Relaxed structures: Fm-3m NaF(100) on P42/mnm MgH2(100)

6 cells of NaF(100) on 5 of MgH2(100), with [01-3] along [012]; the film is strained by +3.9% and +3.6% in the plane and −1.2% along its normal. The learned potential PET-MAD placed the film on the substrate, for up to three pairs of terminations. DFT then relaxed up to 6 Å on each side of the interface, with the rest of the substrate held and the rest of the film rigid, and the same atoms of each slab alone.

The interface (48 F, 90 H, 45 Mg and 48 Na atoms), relaxed in r2SCAN+rVV10:
231
Lattice="-5.9754 4.4675 0 -2.9877 -8.9351 0 0 0 51.2" pbc="T T F"
H -7.473 -3.81 6.784
H -4.485 -3.81 6.784
H -1.498 -3.81 6.784
H -4.485 0.658 6.784
H -1.498 0.658 6.784
Mg -2.99 -8.831 7.75
Mg -5.978 -4.363 7.75
Mg -2.99 -4.363 7.75
Mg -5.978 0.104 7.75
Mg -2.99 0.104 7.75
H -7.471 -5.448 8.583
H -4.484 -5.448 8.583
H -7.471 -0.98 8.583
H -4.484 -0.98 8.583
H -1.496 -0.98 8.583
H -2.987 -7.644 9.211
H -5.975 -3.177 9.211
H -2.987 -3.177 9.211
H -5.975 1.291 9.211
H -2.987 1.291 9.211
Mg -4.48 -6.701 10.023
Mg -7.467 -2.233 10.023
Mg -4.48 -2.233 10.023
Mg -1.492 -2.233 10.023
Mg -4.48 2.234 10.023
H -5.974 -5.828 10.892
H -2.986 -5.828 10.892
H -5.974 -1.36 10.892
H -2.986 -1.36 10.892
H -5.974 3.107 10.892
H -7.468 -3.59 11.393
H -4.481 -3.59 11.393
H -1.493 -3.59 11.393
H -4.481 0.877 11.393
H -1.493 0.877 11.393
Mg -5.975 -4.467 12.243
Mg -2.988 -4.467 12.243
Mg -5.975 0 12.243
Mg -2.988 0 12.243
Mg 0 0 12.243
H -7.469 -5.34 13.115
H -4.482 -5.34 13.115
H -7.469 -0.872 13.115
H -4.482 -0.872 13.115
H -1.494 -0.872 13.115
H -2.988 -7.573 13.605
H -5.975 -3.106 13.605
H -2.988 -3.106 13.605
H -5.975 1.362 13.605
H -2.988 1.362 13.605
Mg -4.482 -6.701 14.477
Mg -7.469 -2.234 14.477
Mg -4.482 -2.234 14.477
Mg -1.494 -2.234 14.477
Mg -4.481 2.234 14.477
H -5.975 -5.829 15.349
H -2.988 -5.829 15.349
H -5.975 -1.362 15.349
H -2.988 -1.362 15.349
H -5.975 3.106 15.349
H -7.469 -3.595 15.839
H -4.481 -3.595 15.839
H -1.494 -3.595 15.839
H -4.482 0.872 15.839
H -1.494 0.872 15.839
Mg -5.975 -4.467 16.711
Mg -2.988 -4.467 16.711
Mg -5.975 0 16.711
Mg -2.988 0 16.711
Mg 0 0 16.711
H -7.469 -5.34 17.583
H -4.482 -5.34 17.583
H -7.469 -0.872 17.583
H -4.482 -0.872 17.583
H -1.494 -0.872 17.583
H -2.988 -7.573 18.073
H -5.975 -3.106 18.073
H -2.988 -3.106 18.073
H -5.975 1.362 18.073
H -2.988 1.362 18.073
Mg -4.482 -6.701 18.945
Mg -7.469 -2.234 18.945
Mg -4.482 -2.234 18.945
Mg -1.494 -2.234 18.945
Mg -4.481 2.234 18.945
H -5.975 -5.829 19.817
H -2.988 -5.829 19.817
H -5.975 -1.362 19.817
H -2.988 -1.362 19.817
H -5.975 3.106 19.817
H -7.469 -3.595 20.306
H -4.481 -3.595 20.306
H -1.494 -3.595 20.306
H -4.482 0.872 20.306
H -1.494 0.872 20.306
Mg -2.989 -4.451 21.169
Mg -5.988 -4.448 21.184
Mg -5.965 -0.017 21.173
Mg -2.982 -0.041 21.184
Mg -0.005 -0.004 21.188
H -7.487 -5.372 22.009
H -4.48 -5.334 21.982
H -7.465 -0.844 22.046
H -4.477 -0.896 22.074
H -1.493 -0.919 22.087
H -2.932 -7.534 22.504
H -2.996 1.332 22.494
H -3.022 -3.169 22.641
H -5.954 -3.104 22.604
H -6.014 1.292 22.584
Mg -4.46 -6.684 23.282
Mg -4.502 2.171 23.33
Mg -1.509 -2.333 23.509
Mg -4.495 -2.238 23.52
Mg -7.443 -2.09 23.466
H -6.004 -5.788 24.015
H -5.962 3.102 24.239
H -3.047 -5.759 24.271
H -2.976 -1.354 24.291
H -5.911 -1.22 24.35
H -7.435 -3.533 24.641
H -1.496 0.943 24.602
H -4.442 1.086 24.913
H -4.519 -3.533 25.128
H -1.58 -3.51 25.09
Mg -6.012 -4.702 25.45
Mg -8.927 -4.378 25.409
Mg -2.936 0.026 25.522
Mg -3.094 -4.794 26.004
Mg -6.024 0.048 25.985
H -4.747 -5.81 26.37
H -7.443 -1.211 26.404
H -1.354 -0.445 26.518
H -7.485 -4.903 26.573
H -4.28 -0.607 26.65
F -6.318 1.001 27.712
F -3.329 -4.346 27.931
Na -3.224 -2.198 28.362
Na -5.976 3.459 28.446
Na -4.587 -7.06 28.522
Na -6.252 -3.987 28.608
Na -7.441 -1.102 28.577
F -8.385 -3.199 28.702
Na -4.399 0.488 28.683
F -5.372 -1.881 28.777
F -2.291 -0.25 28.82
F -3.726 2.687 28.78
F -3.013 -2.52 30.843
F -4.515 -6.892 30.898
Na -3.793 -4.687 30.881
F -6.024 -3.995 30.901
Na -8.307 -3.244 30.895
Na -5.284 -1.764 30.932
F -7.559 -0.933 30.858
F -4.594 0.482 30.931
Na -6.788 1.241 30.935
Na -3.786 2.715 30.941
F -6.034 3.408 30.874
Na -2.271 -0.255 30.953
Na -4.535 -6.938 33.162
F -3.792 -4.706 33.159
Na -6.036 -3.98 33.165
F -8.276 -3.23 33.156
Na -3.048 -2.488 33.155
F -5.291 -1.745 33.171
Na -7.537 -0.994 33.152
F -2.297 -0.251 33.175
Na -4.548 0.493 33.177
F -6.791 1.239 33.175
F -3.795 2.723 33.183
Na -6.028 3.466 33.161
F -4.542 -6.951 35.427
Na -3.796 -4.717 35.427
F -6.036 -3.972 35.427
Na -8.277 -3.228 35.427
F -3.049 -2.483 35.427
Na -5.289 -1.739 35.427
F -7.53 -0.994 35.427
Na -2.302 -0.25 35.427
F -4.542 0.495 35.427
Na -6.783 1.24 35.427
Na -3.796 2.729 35.427
F -6.036 3.473 35.427
Na -4.542 -6.951 37.674
F -3.796 -4.717 37.674
Na -6.036 -3.972 37.674
F -8.277 -3.228 37.674
Na -3.049 -2.483 37.674
F -5.289 -1.739 37.674
Na -7.53 -0.994 37.674
F -2.302 -0.25 37.674
Na -4.542 0.495 37.674
F -6.783 1.24 37.674
F -3.796 2.729 37.674
Na -6.036 3.473 37.674
F -4.542 -6.951 39.92
Na -3.796 -4.717 39.92
F -6.036 -3.972 39.92
Na -8.277 -3.228 39.92
F -3.049 -2.483 39.92
Na -5.289 -1.739 39.92
F -7.53 -0.994 39.92
Na -2.302 -0.25 39.92
F -4.542 0.495 39.92
Na -6.783 1.24 39.92
Na -3.796 2.729 39.92
F -6.036 3.473 39.92
Na -4.535 -6.947 42.186
F -3.791 -4.713 42.183
Na -6.029 -3.968 42.186
F -8.273 -3.224 42.183
Na -3.042 -2.479 42.186
F -5.285 -1.735 42.183
Na -7.523 -0.99 42.186
F -2.297 -0.246 42.183
Na -4.535 0.499 42.186
F -6.779 1.243 42.183
F -3.791 2.733 42.183
Na -6.029 3.477 42.186
Na -3.795 -4.718 44.434
Na -8.277 -3.229 44.434
Na -5.289 -1.739 44.434
Na -2.301 -0.25 44.434
Na -6.783 1.239 44.434
Na -3.795 2.728 44.434
F -4.542 -6.951 44.465
F -6.036 -3.972 44.465
F -3.048 -2.483 44.465
F -7.53 -0.994 44.465
F -4.542 0.495 44.465
F -6.036 3.474 44.465

The strained slab of Fm-3m NaF(100) alone (48 F and 48 Na atoms), relaxed in r2SCAN+rVV10:
96
Lattice="-5.9754 4.4675 0 -2.9877 -8.9351 0 0 0 30.24" pbc="T T F"
Na -4.548 -6.944 7.229
F -3.8 -4.712 7.196
Na -6.04 -3.969 7.228
F -8.277 -3.223 7.198
Na -3.052 -2.479 7.232
F -5.289 -1.732 7.198
Na -7.532 -0.983 7.227
F -2.303 -0.244 7.201
Na -4.539 0.495 7.23
F -6.789 1.245 7.196
F -3.801 2.731 7.197
Na -6.038 3.474 7.229
F -4.547 -6.944 9.482
Na -3.799 -4.712 9.478
F -6.04 -3.968 9.482
Na -8.282 -3.223 9.476
F -3.053 -2.478 9.483
Na -5.295 -1.735 9.478
F -7.536 -0.987 9.48
Na -2.304 -0.245 9.48
F -4.548 0.501 9.483
Na -6.79 1.244 9.476
Na -3.8 2.733 9.478
F -6.043 3.478 9.482
Na -4.547 -6.946 11.743
F -3.8 -4.71 11.744
Na -6.041 -3.967 11.743
F -8.282 -3.222 11.742
Na -3.053 -2.477 11.744
F -5.294 -1.733 11.744
Na -7.535 -0.989 11.743
F -2.306 -0.242 11.745
Na -4.547 0.5 11.744
F -6.788 1.246 11.744
F -3.8 2.736 11.744
Na -6.04 3.478 11.743
F -4.546 -6.944 14.006
Na -3.799 -4.711 14.006
F -6.04 -3.966 14.006
Na -8.281 -3.221 14.006
F -3.053 -2.477 14.006
Na -5.293 -1.732 14.006
F -7.534 -0.988 14.006
Na -2.306 -0.243 14.006
F -4.546 0.501 14.006
Na -6.787 1.246 14.006
Na -3.799 2.735 14.006
F -6.04 3.48 14.006
Na -4.546 -6.944 16.253
F -3.799 -4.711 16.253
Na -6.04 -3.966 16.253
F -8.281 -3.221 16.253
Na -3.053 -2.477 16.253
F -5.293 -1.732 16.253
Na -7.534 -0.988 16.253
F -2.306 -0.243 16.253
Na -4.546 0.501 16.253
F -6.787 1.246 16.253
F -3.799 2.735 16.253
Na -6.04 3.48 16.253
F -4.546 -6.944 18.499
Na -3.799 -4.711 18.499
F -6.04 -3.966 18.499
Na -8.281 -3.221 18.499
F -3.053 -2.477 18.499
Na -5.293 -1.732 18.499
F -7.534 -0.988 18.499
Na -2.306 -0.243 18.499
F -4.546 0.501 18.499
Na -6.787 1.246 18.499
Na -3.799 2.735 18.499
F -6.04 3.48 18.499
Na -4.539 -6.94 20.765
F -3.795 -4.707 20.762
Na -6.033 -3.962 20.765
F -8.277 -3.218 20.762
Na -3.046 -2.473 20.765
F -5.289 -1.729 20.762
Na -7.527 -0.984 20.765
F -2.301 -0.239 20.762
Na -4.539 0.506 20.765
F -6.783 1.25 20.762
F -3.795 2.739 20.762
Na -6.033 3.484 20.765
F -4.546 -6.944 23.044
Na -3.799 -4.711 23.013
F -6.04 -3.966 23.044
Na -8.28 -3.222 23.013
F -3.052 -2.477 23.044
Na -5.293 -1.733 23.013
F -7.534 -0.987 23.044
Na -2.305 -0.244 23.013
F -4.546 0.502 23.044
Na -6.787 1.245 23.013
Na -3.799 2.735 23.013
F -6.04 3.48 23.044
